Relaxed point defects in SrGaSbO (P63mc)

Each is one defect in a periodic cell, named by the atoms that it adds and removes. Nearby atoms may have rearranged, and its site needn't be the most stable one. Unless it was free, the lattice is the bulk crystal's, which may come from another functional.

One interstitial Sr atom (Ga14O14Sb14Sr15, charge +2), loosely relaxed in r2SCAN+rVV10:
57
Lattice="2.1004 10.9142 0 -8.4017 7.2761 0 -2.1004 3.6381 12.2313" pbc="T T T"
O 0.001 7.28 0.533
O -2.218 3.753 0.554
O -4.244 7.325 0.622
O -6.336 10.854 0.62
O -1.941 10.967 0.552
O -4.238 14.399 0.558
O -6.227 18.204 0.622
Sr -6.299 8.495 1.09
Ga -2.142 3.664 2.426
Ga 0.005 7.284 2.387
Ga -2.048 10.962 2.424
Ga -4.189 14.511 2.43
Ga -4.057 7.224 2.534
Ga -6.311 11.067 2.531
Ga -6.414 18.116 2.536
Sb -6.292 6.022 3.475
Sb -2.023 6.034 3.525
Sb -0.071 9.648 3.514
Sb -8.454 9.711 3.48
Sb -4.173 9.738 3.46
Sb -2.106 13.342 3.5
Sb -6.327 13.421 3.518
Sr -4.21 4.833 6.086
Sr -6.299 8.501 6.064
Sr -2.107 8.474 6.103
Sr -8.402 12.121 6.128
Sr -4.214 12.122 6.081
Sr -0.004 12.146 6.079
Sr -6.321 15.776 6.109
O -2.092 3.648 6.72
O -4.207 7.261 6.66
O -6.313 10.918 6.716
O -2.102 10.913 6.662
O -8.408 14.533 6.731
O -4.223 14.547 6.677
O -6.297 18.214 6.661
Ga -4.196 7.245 8.519
Ga -2.099 10.91 8.516
Ga -4.242 14.543 8.535
Ga -6.293 18.222 8.519
Ga -2.099 3.634 8.582
Ga -6.31 10.91 8.58
Ga -8.414 14.54 8.592
Sb -6.259 8.475 9.568
Sb -2.115 8.516 9.574
Sb -4.165 12.122 9.569
Sb -0.004 12.108 9.572
Sb -2.124 15.746 9.568
Sb -6.301 15.812 9.577
Sb -8.39 12.125 9.684
Sr -2.418 6.256 11.991
Sr -8.391 9.341 11.996
Sr -5.971 13.524 11.985
Sr -4.233 9.789 12.158
Sr -2.002 13.336 12.155
Sr -8.453 16.908 12.156
Sr -4.199 16.984 12.152

One interstitial Sr atom (Ga14O14Sb14Sr15, charge +1, atomic moments summing to 0.4 μB), loosely relaxed in r2SCAN+rVV10:
57
Lattice="2.1004 10.9142 0 -8.4017 7.2761 0 -2.1004 3.6381 12.2313" pbc="T T T"
O -2.206 3.747 0.543
O 0.007 7.286 0.528
O -1.957 10.97 0.539
O -4.235 14.412 0.549
O -4.241 7.325 0.622
O -6.333 10.851 0.627
O -6.225 18.204 0.623
Sr -6.296 8.497 1.181
Ga -2.144 3.653 2.424
Ga 0.012 7.284 2.39
Ga -2.057 10.959 2.419
Ga -4.193 14.508 2.431
Ga -4.039 7.197 2.547
Ga -6.426 18.082 2.547
Ga -6.312 11.063 2.558
Sb -6.291 6.031 3.477
Sb -1.992 6.032 3.524
Sb -8.475 9.711 3.471
Sb -4.152 9.748 3.463
Sb -0.1 9.656 3.513
Sb -6.325 13.444 3.527
Sb -2.118 13.356 3.481
Sr -6.302 8.499 6.035
Sr -4.21 4.836 6.06
Sr -2.108 8.474 6.086
Sr -8.401 12.118 6.114
Sr -4.213 12.121 6.061
Sr -0.006 12.145 6.059
Sr -6.319 15.779 6.084
O -2.095 3.648 6.715
O -4.208 7.262 6.658
O -6.311 10.917 6.71
O -2.103 10.914 6.665
O -8.406 14.536 6.723
O -4.22 14.547 6.672
O -6.299 18.216 6.661
Ga -4.198 7.248 8.519
Ga -2.102 10.914 8.521
Ga -4.238 14.548 8.532
Ga -6.296 18.225 8.522
Ga -2.096 3.638 8.579
Ga -6.314 10.916 8.576
Ga -8.414 14.536 8.586
Sb -6.26 8.476 9.56
Sb -2.114 8.509 9.57
Sb -4.171 12.122 9.566
Sb -0.006 12.105 9.567
Sb -2.115 15.742 9.567
Sb -6.303 15.804 9.566
Sb -8.39 12.119 9.7
Sr -2.39 6.243 12.008
Sr -8.392 9.367 12.016
Sr -5.998 13.511 12.001
Sr -4.23 9.785 12.171
Sr -2.007 13.34 12.168
Sr -8.446 16.909 12.174
Sr -4.198 16.988 12.157

One interstitial Ga atom (Ga15O14Sb14Sr14, charge +3), loosely relaxed in r2SCAN+rVV10:
57
Lattice="2.1004 10.9142 0 -8.4017 7.2761 0 -2.1004 3.6381 12.2313" pbc="T T T"
O -6.286 18.183 0.291
O -2.066 3.64 0.619
O -4.2 7.256 0.619
O 0.011 7.305 0.616
O -6.283 10.909 0.63
O -2.071 10.924 0.623
O -4.189 14.572 0.623
Ga -6.277 18.192 2.082
Ga -2.161 3.681 2.461
Ga 0.029 7.211 2.459
Ga -4.104 7.337 2.461
Ga -6.165 10.919 2.472
Ga -2.11 11.025 2.466
Ga -4.243 14.479 2.466
Sb -6.315 6.082 3.419
Sb -8.389 9.675 3.419
Sb 0.024 9.717 3.414
Sb -2.09 6.059 3.534
Sb -4.122 9.7 3.537
Sb -6.33 13.295 3.542
Sb -2.122 13.392 3.545
Ga -6.289 18.198 4.627
Sr -2.056 8.479 6.145
Sr -4.199 12.132 6.128
Sr -4.185 4.889 6.157
Sr -6.054 8.633 6.206
Sr -8.432 12.119 6.156
Sr -0.232 12.262 6.221
Sr -6.283 15.503 6.222
O -6.28 18.193 6.518
O -4.12 7.291 6.734
O -2.153 10.894 6.729
O -6.295 10.977 6.72
O -8.414 14.51 6.741
O -4.137 14.521 6.727
O -2.124 3.688 6.757
Ga -6.285 18.182 8.506
Ga -2.096 3.669 8.636
Ga -4.148 7.268 8.608
Ga -6.312 10.945 8.592
Ga -2.135 10.901 8.602
Ga -8.412 14.54 8.617
Ga -4.157 14.538 8.602
Sb -6.284 8.485 9.552
Sb -2.067 8.512 9.646
Sb -8.371 12.143 9.65
Sb -4.204 12.129 9.639
Sb 0.041 12.103 9.555
Sb -6.269 15.79 9.571
Sb -2.092 15.788 9.645
Sr -2.075 6.129 12.081
Sr -8.333 9.673 12.06
Sr -2.139 13.326 12.064
Sr -4.176 9.71 12.195
Sr -6.282 13.334 12.202
Sr -8.387 16.99 12.191
Sr -4.175 16.988 12.188

One interstitial Ga atom (Ga15O14Sb14Sr14, charge +1), loosely relaxed in r2SCAN+rVV10:
57
Lattice="2.1004 10.9142 0 -8.4017 7.2761 0 -2.1004 3.6381 12.2313" pbc="T T T"
O -2.085 3.605 0.543
O -2.135 10.938 0.545
O -4.174 14.585 0.546
O -4.049 7.205 0.6
O -0.001 7.281 0.554
O -6.31 11.082 0.607
O -6.45 18.099 0.604
Ga -6.311 8.483 1.851
Ga -2.085 3.601 2.397
Ga 0.005 7.289 2.405
Ga -2.13 10.966 2.399
Ga -4.151 14.585 2.4
Ga -3.995 7.199 2.46
Ga -6.291 11.123 2.465
Ga -6.481 18.075 2.468
Sb -1.998 5.978 3.534
Sb -6.298 6.077 3.507
Sb -8.405 9.676 3.514
Sb -4.193 9.705 3.498
Sb -0.145 9.662 3.534
Sb -2.102 13.356 3.483
Sb -6.284 13.47 3.531
Sr -4.2 4.846 6.108
Sr -6.309 8.488 6.125
Sr -2.113 8.472 6.145
Sr -8.391 12.125 6.132
Sr -4.206 12.136 6.11
Sr -0.019 12.124 6.115
Sr -6.315 15.782 6.131
O -2.096 3.637 6.694
O -4.211 7.265 6.699
O -6.299 10.916 6.699
O -2.116 10.909 6.705
O -8.4 14.545 6.708
O -4.205 14.561 6.692
O -6.314 18.199 6.698
Ga -2.107 3.638 8.561
Ga -4.209 7.262 8.568
Ga -6.308 10.907 8.568
Ga -2.113 10.907 8.571
Ga -8.398 14.546 8.574
Ga -4.21 14.553 8.56
Ga -6.317 18.193 8.567
Sb -6.293 8.491 9.596
Sb -2.087 8.485 9.596
Sb -8.394 12.128 9.612
Sb -4.206 12.132 9.587
Sb -0.001 12.143 9.593
Sb -6.291 15.775 9.602
Sb -2.093 15.764 9.597
Sr -2.11 6.057 12.137
Sr -8.39 9.701 12.138
Sr -4.136 9.656 12.126
Sr -2.178 13.32 12.128
Sr -6.3 13.357 12.146
Sr -4.197 16.989 12.143
Sr -8.387 17.06 12.132

One interstitial Ga atom (Ga15O14Sb14Sr14, charge +2, atomic moments summing to 0.6 μB), loosely relaxed in r2SCAN+rVV10:
57
Lattice="2.1004 10.9142 0 -8.4017 7.2761 0 -2.1004 3.6381 12.2313" pbc="T T T"
O -6.283 18.189 0.304
O -2.08 3.64 0.596
O -4.186 7.28 0.573
O 0.017 7.28 0.566
O -6.27 10.924 0.594
O -2.083 10.931 0.589
O -4.186 14.559 0.593
Ga -6.284 18.189 2.113
Ga -2.134 3.671 2.447
Ga 0.023 7.233 2.417
Ga -4.13 7.326 2.425
Ga -6.196 10.929 2.445
Ga -2.104 10.988 2.442
Ga -4.221 14.502 2.446
Sb -6.279 6.068 3.438
Sb -8.383 9.712 3.439
Sb -0.011 9.689 3.43
Sb -2.091 6.064 3.51
Sb -4.15 9.701 3.525
Sb -6.324 13.318 3.518
Sb -2.111 13.368 3.523
Ga -6.29 18.194 4.7
Sr -4.198 4.892 6.134
Sr -2.053 8.481 6.122
Sr -8.431 12.111 6.13
Sr -4.197 12.131 6.106
Sr -6.075 8.623 6.205
Sr -0.21 12.251 6.214
Sr -6.283 15.526 6.221
O -2.134 3.687 6.75
O -4.123 7.294 6.734
O -2.149 10.896 6.727
O -6.289 10.978 6.722
O -8.41 14.503 6.737
O -4.144 14.516 6.732
O -6.264 18.195 6.662
Ga -2.104 3.668 8.627
Ga -4.153 7.27 8.606
Ga -2.129 10.896 8.599
Ga -6.308 10.952 8.594
Ga -8.411 14.534 8.611
Ga -4.159 14.537 8.605
Ga -6.284 18.183 8.592
Sb -6.265 8.506 9.595
Sb -2.065 8.504 9.646
Sb -8.384 12.136 9.649
Sb -4.19 12.132 9.642
Sb 0.015 12.124 9.591
Sb -6.273 15.762 9.607
Sb -2.09 15.785 9.647
Sr -2.073 6.126 12.116
Sr -8.336 9.679 12.094
Sr -2.133 13.325 12.098
Sr -4.18 9.705 12.191
Sr -6.28 13.345 12.187
Sr -8.379 16.99 12.18
Sr -4.177 16.986 12.188

O in place of one Sb atom (Ga14O15Sb13Sr14, charge +1), relaxed in r2SCAN+rVV10:
56
Lattice="2.1004 10.9142 0 -8.4017 7.2761 0 -2.1004 3.6381 12.2313" pbc="T T T"
Sr -6.324 6.081 -0.001
Sr -4.226 9.667 0.003
Sr -0.017 9.76 0.004
Sr -6.292 13.317 0.001
Sr -2.084 13.366 0.013
O -1.997 3.592 0.588
O -4.167 7.205 0.617
O 0.038 7.335 0.619
O -8.413 7.386 0.588
O -6.379 10.85 0.582
O -2.17 10.931 0.632
O -4.208 14.564 0.649
Ga -1.741 3.47 2.413
Ga -8.417 7.664 2.414
Ga -6.598 10.705 2.412
Ga -4.141 7.15 2.478
Ga 0.082 7.375 2.477
O -8.4 9.697 2.52
Ga -2.216 10.951 2.494
Ga -4.216 14.577 2.506
Sb -1.956 5.952 3.493
Sb -6.415 6.183 3.5
Sb -4.358 9.598 3.491
Sb 0.007 9.871 3.501
Sb -6.355 13.189 3.5
Sb -1.974 13.395 3.501
Sr -4.201 4.839 6.111
Sr -2.111 8.491 6.109
Sr -4.225 12.113 6.099
Sr -6.321 15.785 6.108
Sr -6.264 8.444 6.184
Sr -0.062 12.109 6.177
Sr -8.398 12.179 6.182
O -2.067 3.622 6.7
O -4.178 7.252 6.72
O -6.331 10.876 6.694
O -2.138 10.91 6.716
O -4.223 14.545 6.671
O -8.408 14.584 6.72
O -6.319 18.232 6.705
Ga -4.235 14.536 8.541
Ga -2.097 3.626 8.579
Ga -4.195 7.253 8.594
Ga -6.299 10.883 8.571
Ga -2.138 10.929 8.588
Ga -8.4 14.572 8.595
Ga -6.321 18.201 8.584
Sb -6.29 8.479 9.631
Sb -2.095 8.52 9.603
Sb -8.37 12.122 9.594
Sb -4.218 12.14 9.62
Sb -0.01 12.13 9.634
Sb -2.121 15.733 9.582
Sb -6.283 15.78 9.618
Sr -2.096 6.067 11.995
Sr -4.146 9.686 12.223

O in place of one Sr atom (Ga14O15Sb14Sr13, charge -2), loosely relaxed in r2SCAN+rVV10:
56
Lattice="2.1004 10.9142 0 -8.4017 7.2761 0 -2.1004 3.6381 12.2313" pbc="T T T"
Sr -2.528 13.134 0.08
O -2.846 3.789 0.57
O -0.102 7.239 0.604
O -4.168 7.28 0.589
O -6.299 17.684 0.57
O -2.009 10.734 0.656
O -4.903 11.724 0.66
O -4.359 14.701 0.666
O -7.296 10.478 1.633
Ga -5.723 11.259 2.233
Ga -2.35 3.58 2.305
Ga -6.319 18.129 2.329
Ga -4.195 7.247 2.448
Ga -0.091 7.243 2.463
Ga -2.062 10.818 2.513
Ga -4.315 14.637 2.524
Sb -8.47 9.746 3.058
Sb -2.158 5.982 3.499
Sb -6.321 6.129 3.542
Sb -2.25 13.262 3.532
Sb -4.173 9.613 3.563
Sb 0.038 9.663 3.554
Sb -6.408 13.404 3.59
Sr -6.319 8.477 6.031
Sr -8.447 12.103 6.031
Sr -6.332 15.752 6.047
Sr -4.236 4.829 6.053
Sr -2.132 8.443 6.067
Sr -4.262 12.089 6.055
Sr -0.101 12.1 6.054
O -6.363 10.886 6.619
O -4.225 14.519 6.609
O -6.354 18.23 6.579
O -2.126 3.604 6.654
O -4.229 7.246 6.692
O -2.15 10.871 6.655
O -8.445 14.514 6.663
Ga -2.155 3.636 8.538
Ga -2.147 10.828 8.528
Ga -6.389 10.89 8.495
Ga -8.442 14.514 8.535
Ga -4.188 14.54 8.481
Ga -6.343 18.185 8.452
Ga -4.241 7.23 8.567
Sb -6.351 8.472 9.538
Sb -4.234 12.101 9.516
Sb -0.025 12.103 9.517
Sb -6.305 15.761 9.464
Sb -2.115 8.443 9.611
Sb -8.435 12.115 9.592
Sb -2.132 15.743 9.619
Sr -6.18 13.292 12.115
Sr -2.096 13.266 12.134
Sr -4.268 9.597 12.163
Sr -8.356 9.716 12.158
Sr -8.443 17.088 12.152

O in place of one Sr atom (Ga14O15Sb14Sr13, charge -4), loosely relaxed in r2SCAN+rVV10:
56
Lattice="2.1004 10.9142 0 -8.4017 7.2761 0 -2.1004 3.6381 12.2313" pbc="T T T"
O -2.63 3.916 0.637
O -4.168 7.298 0.633
O -0.045 7.263 0.626
O -2.086 10.867 0.639
O -4.214 14.546 0.627
O -6.291 17.575 0.645
O -5.802 11.214 0.668
Ga -2.171 3.662 2.381
Ga -6.242 10.952 2.414
Ga -6.289 18.114 2.383
Ga -4.165 7.279 2.496
Ga -0.015 7.282 2.488
Ga -2.097 10.896 2.502
Ga -4.209 14.556 2.493
Sb -8.425 9.683 3.281
Sb -2.094 6.044 3.586
Sb -6.279 6.063 3.564
Sb -4.21 9.681 3.579
Sb -0.009 9.688 3.573
Sb -2.128 13.314 3.556
Sb -6.337 13.354 3.564
Sr -6.313 8.503 6.135
Sr -4.231 12.137 6.13
Sr -0.014 12.123 6.098
Sr -4.215 4.848 6.153
Sr -2.118 8.484 6.188
Sr -8.418 12.134 6.165
Sr -6.299 15.739 6.152
O -6.32 10.91 6.617
O -2.108 10.933 6.647
O -4.217 14.541 6.601
O -2.108 3.619 6.698
O -6.313 18.19 6.68
O -4.224 7.258 6.755
O -8.409 14.551 6.755
Ga -2.154 10.845 8.547
Ga -6.51 11.084 8.538
Ga -3.889 14.712 8.521
Ga -2.111 3.628 8.589
Ga -4.231 7.246 8.648
Ga -6.31 18.162 8.573
Ga -8.414 14.566 8.65
Sb -6.323 8.555 9.54
Sb -0.012 12.101 9.542
Sb -4.206 12.184 9.53
Sb -6.212 15.729 9.554
Sb -2.115 8.486 9.679
Sb -8.652 12.276 9.867
Sb -3.752 5.079 10.032
O -2.046 5.899 10.796
Sr -4.218 9.724 12.121
Sr -2.128 13.292 12.138
Sr -8.335 9.661 12.178
Sr -6.266 13.338 12.152
Sr -4.272 16.936 12.163
Sr -8.405 17.025 12.159

O in place of one Sr atom (Ga14O15Sb14Sr13, charge -3, atomic moments summing to 0.6 μB), loosely relaxed in r2SCAN+rVV10:
56
Lattice="2.1004 10.9142 0 -8.4017 7.2761 0 -2.1004 3.6381 12.2313" pbc="T T T"
O -2.594 3.897 0.643
O -0.033 7.28 0.645
O -4.209 14.54 0.643
O -4.163 7.296 0.652
O -2.087 10.871 0.661
O -5.834 11.199 0.664
O -6.278 17.617 0.658
Ga -2.152 3.661 2.393
Ga -6.251 10.953 2.418
Ga -6.274 18.132 2.403
Ga -4.164 7.279 2.516
Ga -0.007 7.294 2.509
Ga -2.097 10.901 2.526
Ga -4.203 14.554 2.509
Sb -8.413 9.69 3.307
Sb -6.277 6.059 3.58
Sb -2.089 6.051 3.595
Sb -4.215 9.689 3.576
Sb 0 9.699 3.573
Sb -2.119 13.322 3.562
Sb -6.328 13.353 3.563
Sr -4.197 4.867 6.139
Sr -6.335 8.508 6.099
Sr -2.115 8.486 6.141
Sr -8.424 12.141 6.111
Sr -4.216 12.148 6.115
Sr -0.013 12.117 6.069
Sr -6.283 15.743 6.129
O -2.115 10.929 6.635
O -4.18 14.556 6.649
O -2.09 3.612 6.66
O -4.24 7.295 6.731
O -6.339 10.938 6.658
O -8.395 14.551 6.721
O -6.313 18.184 6.677
Ga -2.084 3.612 8.54
Ga -2.135 10.816 8.52
Ga -6.411 11.026 8.55
Ga -4.231 7.306 8.613
Ga -8.4 14.553 8.604
Ga -3.958 14.676 8.551
Ga -6.336 18.163 8.559
Sb -0.034 12.101 9.541
Sb -6.366 8.546 9.561
Sb -4.197 12.156 9.572
Sb -6.231 15.739 9.571
Sb -2.105 8.459 9.671
Sb -3.896 5.025 9.855
Sb -8.739 12.305 9.943
O -2.031 5.856 10.692
Sr -8.33 9.657 12.222
Sr -4.204 9.722 12.169
Sr -6.267 13.337 12.193
Sr -2.113 13.316 12.181
Sr -4.261 16.931 12.205
Sr -8.404 17.029 12.186

O in place of one Ga atom (Ga13O15Sb14Sr14, charge +1), loosely relaxed in r2SCAN+rVV10:
56
Lattice="2.1004 10.9142 0 -8.4017 7.2761 0 -2.1004 3.6381 12.2313" pbc="T T T"
O -6.3 18.181 0.199
O -2.099 3.617 0.549
O -4.196 7.265 0.556
O -0.004 7.287 0.56
O -6.246 10.854 0.553
O -2.085 11.002 0.564
O -4.299 14.535 0.554
Ga -2.049 3.574 2.386
Ga -4.245 7.26 2.396
Ga 0.029 7.359 2.399
Ga -6.233 10.802 2.391
Ga -2.004 11.068 2.399
Ga -4.348 14.587 2.389
O -6.272 18.234 3.08
Sb -2.098 6.027 3.516
Sb -8.37 9.438 3.485
Sb -4.063 9.673 3.524
Sb 0.226 9.889 3.47
Sb -6.396 13.235 3.52
Sb -2.167 13.497 3.524
Sb -4.47 17.097 3.466
Sr -4.205 12.12 6.116
Sr -4.192 4.844 6.181
Sr -6.29 8.489 6.189
Sr -2.114 8.476 6.159
Sr -8.413 12.133 6.19
Sr -0.01 12.135 6.19
Sr -6.313 15.753 6.179
O -2.099 3.64 6.725
O -4.196 7.268 6.705
O -6.3 10.91 6.688
O -2.11 10.899 6.676
O -4.209 14.542 6.684
O -8.417 14.561 6.706
O -6.294 18.188 6.709
Ga -2.109 10.899 8.548
Ga -2.103 3.629 8.606
Ga -4.211 7.272 8.579
Ga -6.294 10.918 8.561
Ga -4.208 14.534 8.556
Ga -8.415 14.564 8.58
Ga -6.303 18.182 8.58
Sb -6.297 8.506 9.605
Sb -2.109 8.49 9.605
Sb -8.369 12.146 9.586
Sb -4.179 12.118 9.59
Sb -0.007 12.093 9.589
Sb -6.285 15.759 9.604
Sb -2.117 15.771 9.589
Sr -2.083 5.945 12.133
Sr -8.501 9.747 12.133
Sr -2.017 13.411 12.134
Sr -8.447 16.931 12.141
Sr -4.236 17.038 12.142
Sr -4.195 9.694 12.164
Sr -6.237 13.328 12.159

O in place of one Ga atom (Ga13O15Sb14Sr14, charge -1), loosely relaxed in r2SCAN+rVV10:
56
Lattice="2.1004 10.9142 0 -8.4017 7.2761 0 -2.1004 3.6381 12.2313" pbc="T T T"
Sr -2.102 6.04 0.013
Sr -6.496 6.218 0.095
Sr -4.216 9.665 0.057
O -2.155 3.588 0.553
O -0.025 7.285 0.631
O -6.32 10.886 0.604
O -4.315 14.562 0.56
O -4.171 7.229 0.676
O -2.182 10.971 0.665
Ga -2.068 3.447 2.395
Ga -4.343 14.613 2.405
Ga -4.148 7.148 2.541
Ga 0.014 7.4 2.496
Ga -6.388 10.826 2.467
Ga -2.103 10.936 2.533
O -7.166 7.827 2.57
Sb -8.368 9.301 3.408
Sb 0.181 9.898 3.447
Sb -1.951 5.912 3.499
Sb -6.445 6.167 3.521
Sb -4.231 9.64 3.491
Sb -6.369 13.283 3.512
Sb -2.204 13.454 3.501
Sr -2.078 8.514 6.018
Sr -4.177 4.853 6.131
Sr -6.296 8.493 6.144
Sr -4.225 12.119 6.071
Sr -0.01 12.098 6.106
Sr -6.354 15.776 6.082
Sr -8.409 12.126 6.153
O -4.234 14.559 6.648
O -2.089 3.611 6.714
O -4.18 7.291 6.658
O -6.313 10.907 6.696
O -2.13 10.917 6.672
O -8.427 14.551 6.704
O -6.292 18.184 6.716
Ga -4.224 7.274 8.531
Ga -2.12 10.907 8.543
Ga -4.234 14.547 8.52
Ga -2.121 3.61 8.603
Ga -6.31 10.914 8.573
Ga -8.438 14.548 8.577
Ga -6.324 18.178 8.585
Sb -6.306 8.498 9.618
Sb -2.127 8.494 9.597
Sb -8.39 12.129 9.612
Sb -4.198 12.142 9.603
Sb -0.014 12.099 9.614
Sb -6.311 15.745 9.611
Sb -2.144 15.779 9.569
Sr -2.127 5.949 12.145
Sr -2.099 13.416 12.224
O -0.13 14.568 12.206
Sr -8.478 16.951 12.214
Sr -4.285 16.994 12.205

O in place of one Ga atom (Ga13O15Sb14Sr14, charge -3), relaxed in r2SCAN+rVV10:
56
Lattice="2.1004 10.9142 0 -8.4017 7.2761 0 -2.1004 3.6381 12.2313" pbc="T T T"
Sr -2.009 13.32 0.047
Sr -2.091 6.16 0.077
Sr -4.138 9.79 0.079
Sr -6.261 13.485 0.133
Sr 0.522 9.934 0.482
O -2.112 3.723 0.636
O -4.2 7.358 0.602
O -6.218 11.062 0.649
O -4.071 14.45 0.64
O -0.01 7.325 0.748
O -2.01 10.933 0.728
O -5.793 16.731 1.769
Ga -2.007 3.598 2.513
Ga -4.391 7.257 2.462
Ga -6.399 10.94 2.528
Ga -4.106 14.541 2.505
Ga -0.045 7.383 2.624
Ga -2.066 10.865 2.599
Sb -4.577 16.962 3.305
Sb -8.399 9.431 3.358
Sb -2.232 6.027 3.526
Sb -4.28 9.699 3.508
Sb -6.297 13.375 3.546
Sb -2.063 13.312 3.579
Sb -0.035 9.747 3.74
Sr -6.382 8.494 6.001
Sr -2.158 8.512 6.045
Sr -8.43 12.084 5.991
Sr -4.238 12.142 6.046
Sr -4.205 4.809 6.105
Sr -0.016 12.12 6.101
Sr -6.391 15.775 6.092
O -4.298 7.252 6.62
O -6.311 10.892 6.627
O -2.116 3.634 6.735
O -2.159 10.95 6.711
O -8.47 14.532 6.661
O -4.251 14.58 6.657
O -6.317 18.197 6.735
Ga -4.277 7.258 8.499
Ga -6.306 10.944 8.499
Ga -8.448 14.543 8.527
Ga -4.232 14.588 8.534
Ga -2.098 3.666 8.629
Ga -2.145 10.942 8.575
Ga -6.329 18.211 8.604
Sb -6.296 8.535 9.604
Sb -2.146 8.503 9.56
Sb -0.036 12.13 9.641
Sb -8.345 12.171 9.581
Sb -4.222 12.174 9.607
Sb -6.335 15.777 9.612
Sb -2.131 15.793 9.609
O -1.96 3.996 11.909
Sr -2.024 6.221 12.178
Sr -8.507 9.842 12.161

O in place of one Ga atom (Ga13O15Sb14Sr14, charge -5), loosely relaxed in r2SCAN+rVV10:
56
Lattice="2.1004 10.9142 0 -8.4017 7.2761 0 -2.1004 3.6381 12.2313" pbc="T T T"
Sr 0.005 2.098 0.146
Sr -2.084 6.065 0.112
Sr -6.568 6.244 0.097
Sr -4.168 9.696 0.092
Sr 0.302 9.891 0.08
Sr -6.312 13.322 0.115
Sr -2.105 13.381 0.083
O -2.106 3.627 0.696
O -4.189 7.283 0.688
O 0.02 7.284 0.685
O -6.298 10.875 0.695
O -2.084 10.96 0.665
O -4.215 14.563 0.683
O -6.28 18.13 1.085
Ga -2.006 10.867 2.547
Ga -2.012 3.603 2.585
Ga -4.261 7.217 2.576
Ga 0.015 7.398 2.573
Ga -6.414 10.873 2.583
Ga -4.169 14.668 2.572
Sb -2.085 6.058 3.532
Sb -4.226 9.714 3.505
Sb -2.096 13.313 3.545
Sb -6.281 13.351 3.526
Sb -6.376 6.113 3.613
Sb -8.437 9.59 3.638
Sb 0.094 9.787 3.588
Sr -6.313 8.465 6.016
Sr -2.083 8.504 6.011
Sr -4.181 12.099 6.044
Sr -6.339 15.787 6.027
Sr -4.24 4.847 6.143
Sr -8.441 12.065 6.171
Sr 0.025 12.158 6.183
O -6.218 10.874 6.648
O -4.192 7.327 6.662
O -2.099 10.894 6.707
O -4.311 14.48 6.662
O -8.431 14.567 6.691
O -6.256 18.173 6.743
O -2.144 3.649 6.948
Ga -4.288 7.293 8.531
Ga -6.186 10.961 8.519
Ga -4.321 14.519 8.532
Ga -2.064 10.813 8.58
Ga -8.436 14.546 8.566
Ga -6.242 18.166 8.614
Ga -2.155 3.651 8.911
Sb -6.287 8.585 9.639
Sb 0.027 11.962 9.618
Sb -4.079 12.12 9.635
Sb -8.191 12.169 9.584
Sb -2.356 15.841 9.557
Sb -2.154 8.4 9.651
Sb -6.358 15.746 9.655
O -2.12 3.847 10.824

O in place of one Ga atom (Ga13O15Sb14Sr14, charge -2, atomic moments summing to 0.5 μB), loosely relaxed in r2SCAN+rVV10:
56
Lattice="2.1004 10.9142 0 -8.4017 7.2761 0 -2.1004 3.6381 12.2313" pbc="T T T"
Sr 0.014 2.358 0.033
Sr -2.139 6.109 0.068
O -8.379 7.349 0.089
Sr -4.187 9.742 0.084
Sr 0.146 9.795 0.128
O -4.214 14.186 0.405
O -2.097 3.676 0.622
O -4.24 7.311 0.664
O -0.041 7.294 0.665
O -6.3 10.919 0.657
O -2.084 10.942 0.695
O -4.895 16.148 2.115
Ga -4.314 14.383 2.241
Ga -2.051 3.624 2.491
Ga -4.329 7.295 2.54
Ga -0.036 7.414 2.54
Ga -6.387 10.904 2.533
Ga -2.047 10.962 2.575
Sb -2.133 6.076 3.486
Sb -6.66 6.57 3.539
Sb -8.416 9.556 3.518
Sb -4.23 9.769 3.525
Sb 0.132 9.848 3.526
Sb -6.352 13.361 3.525
Sb -2.178 13.5 3.493
Sr -2.094 8.557 6.009
Sr -4.24 4.923 6.054
Sr -8.44 12.141 6.058
Sr -4.229 12.194 6.063
Sr -0.017 12.159 6.075
Sr -6.345 15.837 6.084
Sr -6.341 8.603 6.17
O -2.143 3.673 6.704
O -4.239 7.351 6.661
O -6.308 10.993 6.717
O -2.141 10.975 6.674
O -8.432 14.584 6.66
O -4.231 14.61 6.664
O -6.309 18.253 6.758
Ga -4.23 7.31 8.531
Ga -2.138 10.942 8.54
Ga -8.43 14.571 8.524
Ga -4.225 14.595 8.532
Ga -2.123 3.664 8.581
Ga -6.311 10.994 8.589
Ga -6.332 18.222 8.624
Sb -2.117 8.518 9.582
Sb -6.292 8.553 9.62
Sb -8.406 12.187 9.612
Sb -4.185 12.193 9.628
Sb -0.042 12.151 9.616
Sb -6.319 15.768 9.6
Sb -2.12 15.814 9.576
Sr -8.528 9.747 12.183
Sr -8.512 16.928 12.199
Sr -4.135 16.934 12.196

Sb in place of one O atom (Ga14O13Sb15Sr14, charge -1), loosely relaxed in r2SCAN+rVV10:
56
Lattice="2.1004 10.9142 0 -8.4017 7.2761 0 -2.1004 3.6381 12.2313" pbc="T T T"
Sr -0.029 3 -0.001
Sr -4.393 9.7 0.005
Sr -6.212 13.507 0.002
Sb -6.312 18.193 0.164
O -0.045 7.106 0.645
O -4.032 7.328 0.645
O -2.312 10.846 0.647
O -2.239 3.771 0.651
O -6.273 11.136 0.654
O -4.027 14.419 0.652
Ga -2.148 3.675 2.523
Ga 0.004 7.24 2.515
Ga -4.152 7.312 2.517
Ga -2.152 10.883 2.514
Ga -6.317 10.991 2.522
Ga -4.121 14.533 2.519
Ga -6.292 18.2 2.667
Sb -4.267 9.71 3.545
Sb -6.277 13.39 3.55
Sb -6.221 6.026 3.568
Sb -2.109 6.069 3.583
Sb -0.078 9.654 3.561
Sb -8.432 9.785 3.577
Sb -2.08 13.287 3.565
Sr -6.301 8.463 6.039
Sr -4.214 4.842 6.111
Sr -2.093 8.503 6.073
Sr -8.417 12.123 6.1
Sr -4.22 12.124 6.064
Sr 0.009 12.125 6.083
Sr -6.305 15.764 6.052
O -4.183 7.282 6.643
O -6.299 10.884 6.613
O -2.121 10.936 6.643
O -6.285 18.171 6.634
O -2.109 3.628 6.719
O -4.226 14.534 6.655
O -8.398 14.564 6.657
Ga -4.174 7.239 8.505
Ga -6.345 10.884 8.476
Ga -2.097 10.952 8.507
Ga -8.377 14.535 8.522
Ga -4.209 14.566 8.523
Ga -6.321 18.162 8.503
Ga -2.103 3.624 8.591
Sb -6.263 8.454 9.507
Sb -2.074 8.535 9.516
Sb -4.249 12.109 9.515
Sb -8.36 12.135 9.563
Sb 0.025 12.092 9.565
Sb -6.286 15.77 9.592
Sb -2.113 15.772 9.579
Sr -4.203 9.708 12.141
Sr -7.908 9.44 12.206
Sr -2.586 13.047 12.216
Sr -4.104 16.824 12.225
